Relaxed point defects in Nb17Ge15V16 (Cm)

Each is one defect in a periodic cell, named by the atoms that it adds and removes. Nearby atoms may have rearranged, and its site needn't be the most stable one. Unless it was free, the lattice is the bulk crystal's, which may come from another functional.

One Nb vacancy (Ge30Nb33V32, net moment 1.2 μB), relaxed in r2SCAN:
95
Lattice="6.6368 -6.8905 8.0721 6.6368 6.8905 8.0721 -13.3674 27.5619 0.0071" pbc="T T T"
Ge -1.486 5.154 1.019
Ge -8.21 18.938 1.033
Nb -2.841 10.31 2.591
Nb -9.53 24.13 2.619
Ge -4.855 15.507 2.83
Ge 1.822 1.708 2.855
V -0.684 5.168 3.449
V -0.689 8.611 3.456
V -7.36 19.001 3.452
V -7.383 22.383 3.489
V 1.006 6.883 4.444
V -5.649 17.241 4.435
V 0.971 3.432 4.453
V -5.629 20.673 4.605
Ge -8.161 27.533 5.043
Ge -1.534 10.326 5.066
Ge -1.564 13.775 5.071
Ge -8.21 24.1 5.071
Nb 3.358 1.784 5.19
Nb 3.165 -1.712 5.299
Nb 3.138 5.142 5.34
Nb -3.563 12.035 5.324
Nb -3.585 15.51 5.312
Nb -3.538 18.988 5.342
Nb -0.18 8.61 6.624
Nb -6.872 25.815 6.623
Nb -6.865 29.293 6.601
Nb -0.228 12.071 6.667
Nb -0.472 15.583 6.714
Nb -6.911 22.359 6.654
Ge 1.795 3.309 6.866
Ge 1.805 6.872 6.887
Ge 1.804 10.378 6.885
Ge -4.898 17.284 6.872
Ge -4.892 24.043 6.883
Ge -4.889 27.549 6.876
V 4.38 -0.015 7.479
V 4.364 3.474 7.457
V 4.327 6.884 7.497
V -2.398 13.779 7.519
V -2.404 17.23 7.502
V -2.438 20.673 7.457
V -4.135 19.079 8.422
V -4.112 22.281 8.447
V 2.602 5.111 8.466
V 2.604 8.618 8.476
V 2.608 12.13 8.475
V -4.095 25.808 8.481
V -4.11 29.296 8.475
V 2.668 15.484 8.568
Ge 5.178 1.734 9.072
Ge 5.126 5.168 9.107
Ge 5.122 8.603 9.108
Ge -1.58 18.962 9.073
Ge -1.557 22.378 9.073
Ge -1.609 15.509 9.158
Nb 7.141 -3.468 9.343
Nb 7.155 -0.013 9.348
Nb 7.157 3.462 9.335
Nb 7.144 6.886 9.338
Nb 0.47 20.657 9.344
Nb 0.452 10.356 9.356
Nb 0.395 13.777 9.407
Nb 0.429 17.21 9.362
Nb 3.772 10.351 10.643
Nb 3.825 13.791 10.639
Nb 3.776 6.882 10.671
Nb -2.895 20.675 10.654
Nb -2.884 24.099 10.666
Nb -2.91 27.547 10.684
Ge 8.472 -1.749 10.922
Ge 8.469 1.726 10.915
Ge 8.478 5.166 10.898
Ge 1.797 12.102 10.943
Ge 1.789 18.924 10.908
Ge 1.771 15.471 10.967
V 5.926 5.155 11.538
V 5.907 8.623 11.545
V -0.742 18.917 11.511
V -0.73 22.402 11.515
V 7.633 3.449 12.515
V 7.614 6.84 12.528
V 0.952 17.217 12.532
V 0.969 20.66 12.501
Ge 5.049 10.375 13.101
Ge 5.126 13.774 13.136
Ge -1.483 24.195 13.127
Ge -1.586 27.56 13.148
Nb 9.767 1.72 13.398
Nb 3.127 15.482 13.41
Nb 6.458 12.031 14.703
Nb -0.23 25.905 14.741
Nb 8.374 7.238 14.827
V 10.973 3.432 15.554
V 4.264 17.217 15.562
